Relaxed surfaces of B2HfC2Ta2 (P-6m2)

Miller indices refer to the conventional cell with roughly a = 3.1 Å, c = 34.4 Å. A slab's termination, or an adsorbate's site, needn't be the most stable one. Unless it was free, the lattice is the bulk crystal's, which may come from another functional.

A (0001) slab with B2 beyond the crystal's formula (10 B, 8 C, 4 Hf and 8 Ta atoms), relaxed in r2SCAN:
30
Lattice="3.1442 0 0 -1.5721 2.723 0 0 0 49.6003" pbc="T T F"
B 0 0 7.513
B 1.572 0.908 7.534
Ta 0 1.815 9.153
C 0 0 10.455
Ta 1.572 0.908 11.678
C 0 1.815 12.997
Ta 0 0 14.327
B 1.572 0.908 15.996
B 0 1.815 15.973
Hf 0 0 17.715
C 0 1.815 19.125
Ta 1.572 0.908 20.397
C 0 0 21.646
Hf 0 1.815 23.047
B 0 0 24.8
B 1.572 0.908 24.8
Hf 0 1.815 26.554
C 0 0 27.954
Ta 1.572 0.908 29.203
C 0 1.815 30.475
Hf 0 0 31.885
B 1.572 0.908 33.604
B 0 1.815 33.627
Ta 0 0 35.274
C 0 1.815 36.603
Ta 1.572 0.908 37.922
C 0 0 39.146
Ta 0 1.815 40.448
B 0 0 42.087
B 1.572 0.908 42.066

A (0001) slab with B2Ta2 beyond the crystal's formula (10 B, 8 C, 4 Hf and 10 Ta atoms), relaxed in r2SCAN:
32
Lattice="3.1442 0 0 -1.5721 2.723 0 0 0 52.8492" pbc="T T F"
Ta 0 1.815 7.636
B 0 0 9.106
B 1.572 0.908 9.103
Ta 0 1.815 10.754
C 0 0 12.094
Ta 1.572 0.908 13.375
C 0 1.815 14.622
Ta 0 0 15.922
B 1.572 0.908 17.635
B 0 1.815 17.582
Hf 0 0 19.333
C 0 1.815 20.743
Ta 1.572 0.908 22.024
C 0 0 23.268
Hf 0 1.815 24.669
B 0 0 26.425
B 1.572 0.908 26.425
Hf 0 1.815 28.18
C 0 0 29.581
Ta 1.572 0.908 30.825
C 0 1.815 32.106
Hf 0 0 33.516
B 1.572 0.908 35.215
B 0 1.815 35.267
Ta 0 0 36.927
C 0 1.815 38.227
Ta 1.572 0.908 39.474
C 0 0 40.755
Ta 0 1.815 42.095
B 0 0 43.743
B 1.572 0.908 43.747
Ta 0 1.815 45.213

A (0001) slab (16 B, 16 C, 8 Hf and 16 Ta atoms), relaxed in r2SCAN:
56
Lattice="3.1442 0 0 0 5.446 0 0 0 49.6003" pbc="T T F"
B 0 0.117 7.608
B 1.572 0.745 7.641
Ta 0 1.785 9.178
Ta 1.572 4.52 9.162
C 1.572 2.725 10.422
C 0 5.444 10.436
Ta 1.572 0.898 11.697
Ta 0 3.608 11.678
C 0 1.821 12.986
C 1.572 4.538 12.987
Ta 0 0.008 14.313
Ta 1.572 2.731 14.315
B 1.572 0.915 15.995
B 0 1.823 15.961
B 0 3.638 15.993
B 1.572 4.546 15.962
Hf 0 0.008 17.707
Hf 1.572 2.73 17.708
C 0 1.822 19.119
C 1.572 4.545 19.118
Ta 1.572 0.914 20.393
Ta 0 3.636 20.394
C 0 0.006 21.642
C 1.572 2.729 21.642
Hf 0 1.821 23.044
Hf 1.572 4.544 23.044
B 0 0.006 24.8
B 1.572 0.913 24.801
B 1.572 2.729 24.8
B 0 3.636 24.8
Hf 0 1.821 26.556
Hf 1.572 4.544 26.556
C 0 0.006 27.958
C 1.572 2.729 27.958
Ta 1.572 0.913 29.206
Ta 0 3.637 29.207
C 0 1.822 30.482
C 1.572 4.545 30.481
Hf 0 0.007 31.893
Hf 1.572 2.731 31.893
B 1.572 0.915 33.607
B 0 1.823 33.638
B 0 3.638 33.605
B 1.572 4.546 33.639
Ta 0 0.008 35.286
Ta 1.572 2.731 35.287
C 0 1.815 36.614
C 1.572 4.544 36.614
Ta 1.572 0.885 37.923
Ta 0 3.621 37.903
C 0 0.002 39.179
C 1.572 2.721 39.164
Ta 0 1.797 40.438
Ta 1.572 4.508 40.422
B 1.572 2.84 41.992
B 0 3.468 41.959

A (0001) slab with C2Hf3 beyond the crystal's formula (10 B, 12 C, 8 Hf and 10 Ta atoms), relaxed in r2SCAN:
40
Lattice="3.1442 0 0 -1.5721 2.723 0 0 0 63.7842" pbc="T T F"
Hf 0 0 7.643
C 0 1.815 8.879
Ta 1.572 0.908 10.214
C 0 0 11.47
Hf 0 1.815 12.803
B 0 0 14.598
B 1.572 0.908 14.604
Hf 0 1.815 16.354
C 0 0 17.758
Ta 1.572 0.908 19.005
C 0 1.815 20.279
Hf 0 0 21.691
B 1.572 0.908 23.387
B 0 1.815 23.441
Ta 0 0 25.108
C 0 1.815 26.4
Ta 1.572 0.908 27.63
C 0 0 28.933
Ta 0 1.815 30.268
B 0 0 31.892
B 1.572 0.908 31.892
Ta 0 1.815 33.516
C 0 0 34.851
Ta 1.572 0.908 36.155
C 0 1.815 37.384
Ta 0 0 38.676
B 0 1.815 40.343
B 1.572 0.908 40.398
Hf 0 0 42.093
C 0 1.815 43.505
Ta 1.572 0.908 44.779
C 0 0 46.027
Hf 0 1.815 47.43
B 0 0 49.186
B 1.572 0.908 49.18
Hf 0 1.815 50.981
C 0 0 52.314
Ta 1.572 0.908 53.571
C 0 1.815 54.906
Hf 0 0 56.141

A (0001) slab with B2C2Hf3 beyond the crystal's formula (28 B, 28 C, 16 Hf and 26 Ta atoms), relaxed in r2SCAN:
98
Lattice="3.1442 0 0 0 5.446 0 0 0 75.6661" pbc="T T F"
Ta 1.572 0.8 7.765
C 0 1.807 8.693
C 1.572 4.571 8.766
Ta 1.572 2.786 9.97
Ta 0 5.413 10.115
B 1.572 0.912 11.713
B 0 1.824 11.669
B 0 3.628 11.707
B 1.572 4.539 11.712
Hf 0 0 13.449
Hf 1.572 2.724 13.437
C 0 1.815 14.851
C 1.572 4.539 14.852
Ta 1.572 0.91 16.122
Ta 0 3.63 16.12
C 0 0.001 17.374
C 1.572 2.724 17.375
Hf 0 1.816 18.778
Hf 1.572 4.539 18.776
B 0 0.001 20.532
B 1.572 0.908 20.529
B 1.572 2.723 20.533
B 0 3.631 20.528
Hf 0 1.816 22.289
Hf 1.572 4.539 22.289
C 0 0 23.688
C 1.572 2.724 23.688
Ta 1.572 0.908 24.929
Ta 0 3.631 24.929
C 0 1.816 26.214
C 1.572 4.539 26.215
Hf 0 0.001 27.623
Hf 1.572 2.724 27.623
B 1.572 0.908 29.319
B 0 3.631 29.32
B 0 1.816 29.376
B 1.572 4.539 29.377
Ta 0 0.002 31.045
Ta 1.572 2.724 31.045
C 0 1.817 32.337
C 1.572 4.54 32.337
Ta 1.572 0.909 33.566
Ta 0 3.631 33.566
C 0 0.002 34.872
C 1.572 2.725 34.872
Ta 0 1.818 36.208
Ta 1.572 4.541 36.208
B 0 0.002 37.833
B 1.572 0.909 37.833
B 1.572 2.725 37.833
B 0 3.632 37.833
Ta 0 1.818 39.458
Ta 1.572 4.541 39.458
C 0 0.002 40.794
C 1.572 2.725 40.794
Ta 1.572 0.909 42.1
Ta 0 3.631 42.1
C 0 1.817 43.329
C 1.572 4.54 43.329
Ta 0 0.002 44.621
Ta 1.572 2.724 44.621
B 1.572 0.908 46.347
B 0 1.816 46.29
B 0 3.631 46.346
B 1.572 4.539 46.289
Hf 0 0.001 48.044
Hf 1.572 2.724 48.044
C 0 1.816 49.452
C 1.572 4.539 49.451
Ta 1.572 0.908 50.737
Ta 0 3.631 50.737
C 0 0 51.978
C 1.572 2.724 51.978
Hf 0 1.816 53.377
Hf 1.572 4.539 53.377
B 0 0.001 55.134
B 1.572 0.908 55.137
B 1.572 2.723 55.133
B 0 3.631 55.138
Hf 0 1.816 56.888
Hf 1.572 4.539 56.89
C 0 0.001 58.292
C 1.572 2.724 58.291
Ta 1.572 0.91 59.544
Ta 0 3.63 59.546
C 0 1.815 60.815
C 1.572 4.539 60.814
Hf 0 0 62.217
Hf 1.572 2.724 62.229
B 1.572 0.912 63.953
B 0 1.824 63.997
B 0 3.628 63.959
B 1.572 4.539 63.954
Ta 0 5.413 65.551
Ta 1.572 2.786 65.696
C 1.572 4.571 66.9
C 0 1.807 66.973
Ta 1.572 0.8 67.901

A (0001) slab with B2Hf2 beyond the crystal's formula (14 B, 12 C, 8 Hf and 12 Ta atoms), relaxed in r2SCAN:
46
Lattice="3.1442 0 0 -1.5721 2.723 0 0 0 70.6284" pbc="T T F"
Ta 0 0 7.631
B 0 1.815 9.144
B 1.572 0.908 9.193
Hf 0 0 10.927
C 0 1.815 12.338
Ta 1.572 0.908 13.595
C 0 0 14.859
Hf 0 1.815 16.259
B 0 0 18.018
B 1.572 0.908 18.012
Hf 0 1.815 19.775
C 0 0 21.174
Ta 1.572 0.908 22.416
C 0 1.815 23.7
Hf 0 0 25.108
B 1.572 0.908 26.804
B 0 1.815 26.861
Ta 0 0 28.53
C 0 1.815 29.82
Ta 1.572 0.908 31.048
C 0 0 32.354
Ta 0 1.815 33.69
B 0 0 35.314
B 1.572 0.908 35.314
Ta 0 1.815 36.939
C 0 0 38.274
Ta 1.572 0.908 39.58
C 0 1.815 40.808
Ta 0 0 42.099
B 1.572 0.908 43.824
B 0 1.815 43.767
Hf 0 0 45.52
C 0 1.815 46.929
Ta 1.572 0.908 48.212
C 0 0 49.455
Hf 0 1.815 50.854
B 0 0 52.61
B 1.572 0.908 52.617
Hf 0 1.815 54.369
C 0 0 55.769
Ta 1.572 0.908 57.034
C 0 1.815 58.29
Hf 0 0 59.702
B 1.572 0.908 61.435
B 0 1.815 61.484
Ta 0 0 62.997

A (0001) slab with B6C4Ta6 beyond the crystal's formula (14 B, 12 C, 4 Hf and 14 Ta atoms), relaxed in r2SCAN:
44
Lattice="3.1442 0 0 -1.5721 2.723 0 0 0 66.6257" pbc="T T F"
B 1.572 0.908 7.575
B 0 1.815 7.559
Ta 0 0 9.202
C 0 1.815 10.496
Ta 1.572 0.908 11.7
C 0 0 13.05
Ta 0 1.815 14.382
B 0 0 16.013
B 1.572 0.908 15.995
Ta 0 1.815 17.635
C 0 0 18.97
Ta 1.572 0.908 20.27
C 0 1.815 21.503
Ta 0 0 22.799
B 1.572 0.908 24.523
B 0 1.815 24.466
Hf 0 0 26.22
C 0 1.815 27.628
Ta 1.572 0.908 28.914
C 0 0 30.155
Hf 0 1.815 31.556
B 0 0 33.313
B 1.572 0.908 33.313
Hf 0 1.815 35.069
C 0 0 36.471
Ta 1.572 0.908 37.712
C 0 1.815 38.997
Hf 0 0 40.406
B 1.572 0.908 42.103
B 0 1.815 42.16
Ta 0 0 43.826
C 0 1.815 45.122
Ta 1.572 0.908 46.356
C 0 0 47.656
Ta 0 1.815 48.99
B 0 0 50.612
B 1.572 0.908 50.63
Ta 0 1.815 52.244
C 0 0 53.576
Ta 1.572 0.908 54.926
C 0 1.815 56.129
Ta 0 0 57.423
B 1.572 0.908 59.05
B 0 1.815 59.067
